Relaxed point defects in BaCu2GeSe4 (P3121)

Each is one defect in a periodic cell, named by the atoms that it adds and removes. Nearby atoms may have rearranged, and its site needn't be the most stable one. Unless it was free, the lattice is the bulk crystal's, which may come from another functional.

One interstitial H atom (Ba9Cu18Ge9HSe36, charge +1), loosely relaxed in r2SCAN+rVV10:
73
Lattice="9.7391 5.6229 0 0 11.2457 0 0 0 16.1588" pbc="T T T"
Se 5.059 3.003 0.818
Se 1.754 8.627 0.84
Se 8.088 8.775 1.101
Cu 9.103 10.938 1.411
Cu 5.773 5.202 1.491
Cu 2.548 10.82 1.457
Se 7.918 5.04 2.648
Se 1.447 5.065 2.648
Se 4.692 10.67 2.61
Se 1.462 1.334 2.714
Ge 2.334 7.272 2.709
Ge 5.577 12.877 2.695
Se 4.694 6.946 2.757
Ge 8.854 7.194 2.828
Se 7.935 12.554 2.781
Cu 2.346 3.246 3.99
Cu 5.579 8.873 3.988
Cu 8.834 14.484 3.986
Se 4.656 2.792 4.547
Se 1.407 8.436 4.555
Se 7.893 8.424 4.599
Ba 6.139 5.627 5.407
Ba 2.933 11.256 5.38
Ba 9.432 11.268 5.406
Se 1.413 2.852 6.22
Se 4.655 8.48 6.219
Se 7.899 14.105 6.217
Cu 2.362 8.033 6.806
Cu 5.611 13.651 6.807
Cu 8.878 8.044 6.875
Se 4.688 4.327 8.036
Se 1.439 9.967 8.012
Se 7.922 9.987 8.021
Ge 2.333 4.026 8.086
Se 1.422 6.222 8.136
Se 7.902 6.221 8.135
Ge 5.567 9.654 8.084
Se 4.651 11.845 8.127
Ge 8.824 15.277 8.075
Cu 5.781 6.049 9.37
Cu 2.529 11.671 9.366
Cu 9.029 11.688 9.363
Se 1.78 2.64 9.945
Se 5.018 8.263 9.939
Se 8.27 13.899 9.939
Ba 1.797 8.169 10.745
Ba 8.304 8.184 10.728
Ba 5.069 13.761 10.755
Se 0.117 5.43 11.606
Se 6.628 5.444 11.621
Se 3.356 11.055 11.615
Cu 1.675 3.668 12.164
Cu 4.878 9.26 12.174
Cu 8.145 14.886 12.179
Se 0.451 1.914 13.396
Ge 5.117 5.645 13.441
Se 3.631 7.5 13.362
Ge 8.374 11.254 13.444
Se 6.919 13.135 13.397
Se 3.7 3.745 13.499
Se 0.432 9.377 13.521
Se 6.887 9.389 13.519
Ge 1.894 11.248 13.472
Cu 8.022 7.387 14.267
Cu 1.63 7.618 14.736
Cu 4.884 13.226 14.704
Se 0.106 5.83 15.312
Se 6.56 5.859 15.341
Se 3.331 11.499 15.349
H 8.551 8.067 15.951
Ba 4.937 8.706 16.105
Ba 8.289 14.34 16.149
Ba 1.876 3.162 16.154

One interstitial H atom (Ba9Cu18Ge9HSe36, charge -1), loosely relaxed in r2SCAN+rVV10:
73
Lattice="9.7391 5.6229 0 0 11.2457 0 0 0 16.1588" pbc="T T T"
Se 5.001 2.962 0.817
Se 1.77 8.603 0.804
Se 8.298 8.617 0.807
Cu 5.776 5.178 1.406
Cu 2.51 10.819 1.399
Cu 9.01 10.856 1.4
Se 7.898 5.049 2.625
Se 1.407 5.059 2.632
Se 4.685 6.931 2.713
Ge 2.326 7.256 2.675
Ge 8.81 7.252 2.674
Se 4.581 10.689 2.713
Ge 5.535 12.872 2.699
Se 1.423 1.293 2.754
Se 7.899 12.531 2.783
Cu 5.573 8.857 3.939
Cu 2.316 3.245 3.954
Cu 8.812 14.483 3.953
Se 1.389 8.421 4.542
Se 7.879 8.424 4.533
Se 4.623 2.807 4.56
Ba 6.129 5.634 5.356
Ba 2.866 11.266 5.408
Ba 9.398 11.26 5.378
Se 1.378 2.868 6.207
Se 4.628 8.482 6.198
Se 7.88 14.105 6.206
Cu 2.338 8.036 6.795
Cu 8.825 8.037 6.791
Cu 5.587 13.651 6.797
Se 4.661 4.337 8.018
Se 7.898 9.966 8.012
Ge 2.302 4.027 8.08
Se 1.394 6.228 8.134
Se 7.875 6.216 8.105
Ge 5.54 9.639 8.072
Se 1.411 9.947 8.053
Se 4.636 11.842 8.132
Ge 8.788 15.263 8.082
Cu 5.758 6.054 9.365
Cu 2.508 11.691 9.373
Cu 9.006 11.677 9.365
Se 4.993 8.266 9.938
Se 8.24 13.888 9.95
Se 1.767 2.665 9.959
Ba 8.294 8.145 10.734
Ba 1.785 8.145 10.799
Ba 5.03 13.779 10.774
Se 0.096 5.432 11.598
Se 6.578 5.44 11.606
Se 3.325 11.055 11.616
Cu 1.676 3.702 12.238
Cu 4.866 9.283 12.187
Cu 8.094 14.889 12.202
Se 0.375 1.908 13.361
Se 3.655 7.541 13.41
Se 6.944 9.339 13.42
Ge 8.335 11.273 13.441
Se 6.843 13.117 13.399
Se 3.7 3.73 13.498
Ge 5.078 5.63 13.463
Se 0.379 9.387 13.512
Ge 1.836 11.279 13.47
Cu 1.595 7.614 14.677
Cu 8.092 7.599 14.709
Se 0.082 5.845 15.299
Se 6.555 5.853 15.325
Se 3.264 11.525 15.341
Cu 5.584 12.365 15.39
Ba 1.805 3.116 16.122
Ba 5.099 8.893 16.133
H 6.44 11.235 16.104
Ba 8.25 14.295 16.156

One interstitial H atom (Ba9Cu18Ge9HSe36, atomic moments summing to 0.8 μB), loosely relaxed in r2SCAN+rVV10:
73
Lattice="9.7391 5.6229 0 0 11.2457 0 0 0 16.1588" pbc="T T T"
Se 5.009 2.961 0.85
Se 1.764 8.615 0.805
Se 8.287 8.602 0.8
Cu 5.775 5.203 1.404
Cu 2.506 10.813 1.43
Cu 8.942 10.865 1.388
Se 7.897 5.041 2.622
Se 1.364 5.068 2.624
Se 4.662 6.918 2.726
Ge 8.801 7.247 2.68
Ge 2.302 7.256 2.676
Se 4.604 10.683 2.692
Ge 5.538 12.872 2.742
Se 1.414 1.294 2.755
Se 7.896 12.54 2.8
Cu 2.299 3.252 3.947
Cu 5.567 8.853 3.945
Cu 8.808 14.495 3.977
Se 1.381 8.414 4.544
Se 7.873 8.417 4.535
Se 4.604 2.818 4.568
Ba 6.135 5.632 5.37
Ba 2.862 11.259 5.411
Ba 9.389 11.254 5.407
Se 1.377 2.865 6.204
Se 4.627 8.475 6.204
Se 7.872 14.095 6.218
Cu 2.338 8.026 6.797
Cu 8.828 8.025 6.793
Cu 5.578 13.649 6.805
Se 4.658 4.331 8.018
Se 7.903 9.946 8.023
Ge 2.299 4.023 8.078
Se 1.396 6.223 8.14
Se 7.874 6.212 8.114
Ge 5.545 9.636 8.074
Se 1.412 9.936 8.052
Se 4.631 11.833 8.13
Ge 8.79 15.263 8.084
Cu 5.756 6.045 9.364
Cu 2.508 11.68 9.37
Cu 9.007 11.668 9.357
Se 4.991 8.255 9.936
Se 8.238 13.871 9.945
Se 1.762 2.651 9.953
Ba 8.29 8.131 10.74
Ba 1.79 8.133 10.791
Ba 5.024 13.776 10.751
Se 0.118 5.408 11.588
Se 6.569 5.424 11.609
Se 3.343 11.039 11.611
Cu 1.697 3.679 12.229
Cu 4.881 9.261 12.182
Cu 8.122 14.901 12.173
Se 6.892 13.101 13.35
Se 0.396 1.901 13.382
Se 3.662 7.528 13.415
Ge 1.85 11.27 13.443
Ge 8.383 11.251 13.429
Se 3.716 3.707 13.516
Ge 5.084 5.616 13.469
Se 0.388 9.388 13.517
Se 6.935 9.359 13.46
Cu 1.61 7.621 14.687
Cu 8.094 7.592 14.694
Se 6.564 5.843 15.325
Se 0.09 5.851 15.312
Cu 5.481 12.456 15.259
Se 3.251 11.508 15.354
H 6.546 11.582 16.041
Ba 1.8 3.124 16.14
Ba 5.084 8.826 16.157
Ba 8.258 14.302 16.157
